Relaxed crystal structures

BaSeO3 (P21/m), relaxed in r2SCAN:
{"group": "P2_1/m", "cell": {"a": 4.71, "b": 5.658, "c": 6.866, "beta": 107.11}, "sites": [["Ba", "2e", 0.1566, 0.25, 0.292], ["Se", "2e", 0.4322, 0.25, 0.838], ["O", "2e", 0.8069, 0.25, 0.8808], ["O", "4f", 0.3236, 0.017, 0.6768]]}

Ba3SrNb2O9 (P-3m1), relaxed in r2SCAN:
{"group": "P-3m1", "cell": {"a": 5.958, "c": 7.643}, "sites": [["Ba", "1a", 0, 0, 0], ["Ba", "2d", "1/3", "2/3", 0.2972], ["Sr", "1b", 0, 0, 0.5], ["Nb", "2d", "1/3", "2/3", 0.8322], ["O", "3e", 0.5, 0, 0], ["O", "6i", 0.1771, 0.8229, 0.7023]]}

BaLa2MgO5 (I4/mcm), relaxed in r2SCAN:
{"group": "I4/mcm", "cell": {"a": 6.912, "c": 11.633}, "sites": [["Ba", "4a", 0, 0, 0.25], ["La", "8h", 0.1758, 0.6758, 0], ["Mg", "4b", 0, 0.5, 0.25], ["O", "4c", 0, 0, 0], ["O", "16l", 0.1447, 0.6447, 0.365]]}
